Relaxed structures: Fm-3m CsH(110) on I-42d CuInS2(110)

3 cells of CsH(110) on 2 of CuInS2(110), with [1-1-2] along [1-10]; the film is strained by +1.5% and +0.5% in the plane and −0.7% along its normal. The learned potential PET-MAD placed the film on the substrate, for up to three pairs of terminations. DFT then relaxed up to 6 Å on each side of the interface, with the rest of the substrate held and the rest of the film rigid, and the same atoms of each slab alone.

The interface (27 Cs, 24 Cu, 27 H, 24 In and 48 S atoms), relaxed in r2SCAN+rVV10:
150
Lattice="4.4591 6.3681 0 -9.0945 6.3681 0 0 0 56" pbc="T T F"
S 1.046 3.769 7.355
S -1.272 10.137 7.355
S -1.075 0.843 7.479
S -3.393 7.211 7.479
In -5.427 5.997 8.087
In 1.35 5.997 8.087
Cu -0.854 2.984 8.155
Cu -3.172 9.352 8.155
Cu -4.719 3.312 9.337
Cu 2.058 3.312 9.337
S -2.435 3.916 9.424
S -4.753 10.284 9.424
In -9.027 6.399 9.504
In -2.251 6.399 9.504
S -6.765 7.344 9.644
S 0.012 7.344 9.644
S -5.639 4.064 11.33
S 1.138 4.064 11.33
In -1.183 3.179 11.439
Cu -5.688 6.367 11.439
Cu 1.089 6.367 11.439
In -3.501 9.547 11.439
S -3.504 7.072 11.564
S 3.273 7.072 11.564
S -6.908 7.072 13.276
S -0.131 7.072 13.276
Cu 0 0 13.389
In -4.547 3.184 13.389
In 2.229 3.184 13.389
Cu -2.318 6.368 13.389
S -2.231 4.072 13.501
S -4.549 10.441 13.501
S -1.072 0.888 15.219
S -3.39 7.256 15.219
Cu -1.159 3.184 15.332
In -5.706 6.368 15.332
In 1.071 6.368 15.332
Cu -3.477 9.552 15.332
S 1.028 3.888 15.445
S -1.29 10.256 15.445
S -2.36 3.888 17.163
S -4.678 10.256 17.163
In 0 0 17.276
Cu -4.547 3.184 17.276
Cu 2.23 3.184 17.276
In -2.318 6.368 17.276
S -6.778 7.256 17.388
S -0.001 7.257 17.388
S -5.619 4.072 19.106
S 1.157 4.073 19.106
In -1.159 3.184 19.219
Cu -5.706 6.368 19.219
Cu 1.071 6.368 19.219
In -3.477 9.552 19.219
S -3.519 7.072 19.332
S 3.257 7.072 19.332
S -6.908 7.072 21.05
S -0.131 7.072 21.05
Cu 0 0 21.163
In -4.547 3.184 21.163
In 2.23 3.184 21.163
Cu -2.318 6.368 21.163
S -2.231 4.072 21.275
S -4.549 10.441 21.275
S -1.072 0.888 22.993
S -3.39 7.256 22.993
Cu -1.159 3.184 23.106
In -5.706 6.368 23.106
In 1.071 6.368 23.106
Cu -3.477 9.552 23.106
S 1.028 3.888 23.219
S -1.29 10.256 23.219
S -2.37 3.856 24.932
S -4.683 10.229 24.935
In -2.296 6.335 25.013
Cu -6.866 9.529 25.046
In -4.632 12.707 25.029
Cu -0.1 9.541 25.059
S -6.786 7.246 25.18
S 0.001 7.256 25.176
S 1.15 4.106 26.843
S -5.613 4.104 26.877
In -1.136 3.159 26.972
S -3.571 7.041 27.046
In -3.443 9.538 26.974
Cu -5.858 6.392 27.141
Cu 0.898 6.392 27.149
S 3.215 7.037 27.09
Cu -1.845 6.114 28.181
Cu -8.61 6.206 28.296
In 2.184 3.256 28.923
In -0.125 9.573 28.961
S -4.512 10.437 29.043
S -2.174 4.02 29.063
S -0.092 7.123 29.067
S -6.788 7.179 29.078
H -5.25 4.018 30.383
H 1.5 4.023 30.372
Cs -3.6 7.108 30.638
Cs 2.784 7.126 30.766
Cs -7.408 5.391 31.982
Cs -0.625 4.391 32.594
H -2.965 8.96 32.665
Cs -5.906 9.304 32.787
H 0.775 6.864 32.983
H 0.329 1.482 33.096
H -4.963 6.434 33.215
Cs -4.648 3.339 33.388
H -2.238 4.021 35.226
Cs -2.573 7.234 35.189
H 2.366 3.926 35.405
Cs 2.432 7.137 35.408
H -2.237 10.371 35.525
Cs -6.85 7.04 35.626
H 0.081 0.815 37.577
Cs -4.467 3.999 37.577
Cs 0.051 3.999 37.577
H -4.496 7.183 37.577
H 0.022 7.183 37.577
Cs -4.526 10.367 37.577
H -2.208 3.999 39.795
H 2.31 3.999 39.795
Cs -6.755 7.183 39.795
Cs -2.237 7.183 39.795
Cs 2.281 7.183 39.795
H -2.267 10.367 39.795
H 0.081 0.815 42.013
Cs -4.467 3.999 42.013
Cs 0.051 3.999 42.013
H -4.496 7.183 42.013
H 0.022 7.183 42.013
Cs -4.526 10.367 42.013
H -2.208 3.999 44.231
H 2.31 3.999 44.231
Cs -6.755 7.183 44.231
Cs -2.237 7.183 44.231
Cs 2.281 7.183 44.231
H -2.267 10.367 44.231
Cs -4.463 4.01 46.456
Cs 0.055 4.011 46.456
Cs -4.522 10.379 46.456
H 0.077 0.813 46.59
H -4.5 7.181 46.59
H 0.018 7.181 46.59
H -2.198 3.992 48.475
H 2.32 3.992 48.475
H -2.257 10.36 48.475
Cs -6.756 7.183 48.668
Cs -2.238 7.183 48.668
Cs 2.28 7.183 48.668

The strained slab of Fm-3m CsH(110) alone (27 Cs and 27 H atoms), relaxed in r2SCAN+rVV10:
54
Lattice="4.4591 6.3681 0 -9.0945 6.3681 0 0 0 32" pbc="T T F"
Cs -6.739 7.165 7.189
Cs -2.222 7.165 7.189
Cs 2.296 7.165 7.189
H -2.194 3.982 7.321
H 2.324 3.982 7.321
H -2.253 10.35 7.321
H 0.097 0.797 9.227
H -4.48 7.165 9.227
H 0.038 7.165 9.227
Cs -4.452 3.981 9.364
Cs 0.066 3.981 9.364
Cs -4.51 10.349 9.364
H -2.191 3.98 11.629
H 2.327 3.98 11.629
Cs -6.738 7.166 11.568
Cs -2.22 7.166 11.568
Cs 2.298 7.166 11.568
H -2.25 10.348 11.629
H 0.099 0.798 13.785
Cs -4.448 3.982 13.785
Cs 0.07 3.983 13.785
H -4.478 7.167 13.785
H 0.04 7.167 13.785
Cs -4.507 10.351 13.785
H -2.189 3.983 16.003
H 2.329 3.983 16.003
Cs -6.737 7.167 16.003
Cs -2.219 7.167 16.003
Cs 2.299 7.167 16.003
H -2.248 10.351 16.003
H 0.099 0.798 18.221
Cs -4.448 3.982 18.221
Cs 0.07 3.983 18.221
H -4.478 7.167 18.221
H 0.04 7.167 18.221
Cs -4.507 10.351 18.221
H -2.189 3.983 20.439
H 2.329 3.983 20.439
Cs -6.737 7.167 20.439
Cs -2.219 7.167 20.439
Cs 2.299 7.167 20.439
H -2.248 10.351 20.439
Cs -4.444 3.994 22.664
Cs 0.074 3.994 22.664
Cs -4.503 10.362 22.664
H 0.095 0.797 22.798
H -4.481 7.165 22.798
H 0.037 7.165 22.798
H -2.179 3.976 24.683
H 2.338 3.976 24.683
H -2.238 10.344 24.683
Cs -6.737 7.167 24.876
Cs -2.219 7.167 24.876
Cs 2.299 7.167 24.876
